Relaxed structures from a DFT study of one Ir atom on free-standing monolayer 1H-MoSe2 with two Se vacancies, one in each face and as close as they can be

They can include metastable forms and reference structures, such as a clean host or a free molecule. Learned potentials proposed many of the starting structures, and made any amorphous part.

A slab (IrMo27Se52, net moment 3 μB), relaxed in r2SCAN+rVV10:
80
Lattice="14.8664 8.5831 0 -14.8664 8.5831 0 0 0 17" pbc="T T F"
Se 1.638 2.845 6.845
Se -1.667 2.94 6.761
Se -6.625 5.737 6.842
Se 3.31 5.723 6.845
Se -3.325 5.777 6.828
Se -11.583 8.58 6.845
Se -8.255 8.589 6.845
Se -4.966 8.602 6.846
Se -1.652 8.581 6.841
Se 1.655 8.562 6.842
Se 4.965 8.565 6.846
Se 8.245 8.582 6.841
Se 11.544 8.578 6.82
Se -3.311 11.434 6.841
Se 3.339 11.399 6.828
Se 6.605 11.446 6.841
Se -1.665 14.293 6.821
Se 1.712 14.254 6.762
Se -4.966 2.879 6.865
Se 4.955 2.861 6.883
Se -9.936 5.737 6.887
Se 0 5.694 6.888
Se 6.62 5.721 6.851
Se 9.937 5.737 6.886
Se 0.011 11.427 6.866
Se -6.602 11.456 6.851
Mo -1.917 1.213 8.499
Mo -6.626 3.833 8.5
Mo -0.022 3.765 8.539
Mo 3.294 3.846 8.522
Mo 6.621 3.823 8.514
Mo -3.311 3.901 8.498
Mo -8.255 6.693 8.512
Mo -4.973 6.698 8.502
Mo -1.674 6.687 8.507
Mo 1.668 6.671 8.512
Mo 4.964 6.667 8.51
Mo 8.257 6.688 8.514
Mo 11.6 6.698 8.534
Mo -9.889 9.514 8.522
Mo -6.611 9.549 8.51
Mo -3.305 9.536 8.505
Mo 0.006 9.512 8.501
Mo 3.314 9.512 8.502
Mo 6.606 9.537 8.504
Mo 9.878 9.529 8.506
Mo 1.722 12.349 8.498
Mo -4.946 12.39 8.515
Mo -1.675 12.375 8.506
Mo 4.954 12.374 8.507
Mo 0.092 14.902 8.501
Mo 3.25 15.265 8.54
Mo 1.836 1.06 8.576
Ir 14.757 8.521 9.273
Se -4.97 2.887 10.14
Se 0.015 11.419 10.141
Se -1.712 2.944 10.238
Se 1.664 2.886 10.235
Se 4.965 2.867 10.16
Se -6.616 5.731 10.167
Se -0.007 5.72 10.154
Se 3.315 5.737 10.182
Se 6.616 5.724 10.175
Se 9.924 5.73 10.161
Se -3.331 5.772 10.175
Se -11.535 8.582 10.236
Se -8.241 8.587 10.182
Se -4.961 8.597 10.164
Se -1.651 8.585 10.165
Se 1.655 8.572 10.167
Se 4.964 8.572 10.164
Se 8.243 8.592 10.175
Se 11.531 8.61 10.206
Se -3.305 11.427 10.175
Se 3.333 11.396 10.175
Se 6.609 11.445 10.165
Se -6.601 11.452 10.175
Se 1.693 14.212 10.239
Se -1.645 14.266 10.206
Se 4.95 14.301 10.155

A slab (IrMo27Se52, net moment 3 μB), relaxed in r2SCAN+rVV10:
80
Lattice="14.8664 8.5831 0 -14.8664 8.5831 0 0 0 17" pbc="T T F"
Se -1.609 2.78 6.82
Se 1.605 2.779 6.82
Se -4.942 2.853 6.81
Se 4.939 2.852 6.809
Se -9.946 5.741 6.824
Se -6.615 5.723 6.803
Se -3.295 5.703 6.804
Se -0.002 5.683 6.824
Se 3.292 5.702 6.804
Se 6.613 5.723 6.803
Se 9.945 5.742 6.824
Se -11.658 8.585 6.82
Se -8.283 8.584 6.803
Se -4.957 8.584 6.803
Se -1.651 8.578 6.803
Se 1.649 8.576 6.803
Se 4.955 8.582 6.803
Se 8.281 8.583 6.804
Se 11.656 8.586 6.821
Se -6.604 11.449 6.803
Se 6.602 11.448 6.803
Se -3.293 11.464 6.804
Se -0.001 11.461 6.81
Se 3.291 11.462 6.804
Se -1.603 14.385 6.821
Se 1.602 14.384 6.82
Mo -1.605 0.928 8.525
Mo 1.603 0.926 8.524
Mo -6.608 3.814 8.459
Mo -3.285 3.797 8.465
Mo -0.002 3.773 8.499
Mo 3.281 3.795 8.465
Mo 6.605 3.813 8.458
Mo -11.601 6.696 8.498
Mo -8.269 6.68 8.464
Mo -4.954 6.669 8.457
Mo -1.654 6.667 8.464
Mo 1.651 6.666 8.464
Mo 4.951 6.667 8.457
Mo 8.267 6.68 8.464
Mo 11.599 6.697 8.499
Mo -9.94 9.528 8.465
Mo -6.618 9.537 8.457
Mo -3.301 9.545 8.457
Mo -0.001 9.538 8.459
Mo 3.298 9.543 8.457
Mo 6.615 9.536 8.457
Mo 9.937 9.528 8.465
Mo -4.948 12.403 8.464
Mo -1.647 12.425 8.465
Mo 1.646 12.424 8.465
Mo 4.946 12.401 8.464
Mo 0 15.313 8.525
Se -4.953 2.859 10.113
Se 4.95 2.858 10.112
Se -9.917 5.724 10.127
Se -6.61 5.723 10.115
Se -3.304 5.711 10.118
Se -0.002 5.717 10.127
Se 3.301 5.709 10.118
Se 6.607 5.722 10.115
Se 9.915 5.725 10.127
Se -8.272 8.587 10.118
Se -4.957 8.584 10.109
Se -1.654 8.583 10.115
Se 1.651 8.582 10.115
Se 4.955 8.582 10.109
Se 8.27 8.587 10.118
Se -6.608 11.444 10.115
Se -0.001 11.448 10.113
Se 6.606 11.443 10.115
Se -3.296 11.452 10.118
Se 3.294 11.45 10.118
Ir -0.002 0 10.197
Se -1.644 2.814 10.157
Se 1.64 2.812 10.156
Se -11.612 8.598 10.156
Se 11.609 8.599 10.157
Se -1.616 14.338 10.157
Se 1.615 14.337 10.157
